Relaxed crystal structures

TiNi14Si (P4/mmm), relaxed in r2SCAN:
{"group": "P4/mmm", "cell": {"a": 4.953, "c": 6.997}, "sites": [["Ti", "1a", 0, 0, 0], ["Ni", "1b", 0, 0, 0.5], ["Ni", "1d", 0.5, 0.5, 0.5], ["Ni", "2e", 0, 0.5, 0.5], ["Ni", "2f", 0, 0.5, 0], ["Ni", "8r", 0.2533, 0.2533, 0.2523], ["Si", "1c", 0.5, 0.5, 0]]}

NbMoNi3Si (R3m), relaxed in r2SCAN:
{"group": "R3m", "cell": {"a": 4.766, "c": 11.389}, "sites": [["Nb", "3a", 0, 0, 0.375], ["Mo", "3a", 0, 0, 0.6244], ["Ni", "9b", 0.4997, 0.5003, 0.4985], ["Si", "3a", 0, 0, -0.0023]]}

Mo4Ni6AlSi (R-3m), relaxed in r2SCAN:
{"group": "R-3m", "cell": {"a": 4.728, "c": 22.693}, "sites": [["Mo", "6c", 0, 0, 0.1877], ["Mo", "6c", 0, 0, 0.3122], ["Ni", "18h", 0.5007, 0.4993, 0.2513], ["Si", "3a", 0, 0, 0], ["Al", "3b", 0, 0, 0.5]]}

ZrNbNi3Si (R3m), relaxed in r2SCAN:
{"group": "R3m", "cell": {"a": 4.901, "c": 11.659}, "sites": [["Nb", "3a", 0, 0, 0.375], ["Zr", "3a", 0, 0, 0.6218], ["Ni", "9b", 0.5005, 0.4995, 0.4998], ["Si", "3a", 0, 0, 0.0012]]}

NbMoNi3Si (P63mc), relaxed in r2SCAN:
{"group": "P6_3mc", "cell": {"a": 4.782, "c": 7.563}, "sites": [["Nb", "2b", "1/3", "2/3", 0.564], ["Mo", "2b", "1/3", "2/3", 0.9373], ["Si", "2a", 0, 0, -0.0036], ["Ni", "6c", 0.1694, 0.3388, 0.2482]]}

Nb2Ni3Si (R-3m), relaxed in r2SCAN:
{"group": "R-3m", "cell": {"a": 4.833, "c": 11.49}, "sites": [["Nb", "6c", 0, 0, 0.3759], ["Ni", "9d", 0.5, 0, 0.5], ["Si", "3a", 0, 0, 0]]}

Nb2Ni3Si (P4332), relaxed in r2SCAN:
{"group": "P4_332", "cell": {"a": 6.767}, "sites": [["Nb", "8c", -0.006, -0.006, -0.006], ["Si", "4b", 0.625, 0.625, 0.625], ["Ni", "12d", 0.125, 0.368, 0.882]]}

Nb2Ni3Si (P21/m), relaxed in r2SCAN:
{"group": "P2_1/m", "cell": {"a": 6.16, "b": 3.59, "c": 7.186, "beta": 86.98}, "sites": [["Nb", "2e", 0.0337, 0.25, 0.6785], ["Nb", "2e", 0.5392, 0.25, 0.8124], ["Ni", "2e", 0.137, 0.25, 0.0574], ["Ni", "2e", 0.6349, 0.25, 0.4318], ["Ni", "2e", 0.2503, 0.25, 0.3756], ["Si", "2e", 0.7639, 0.25, 0.1192]]}
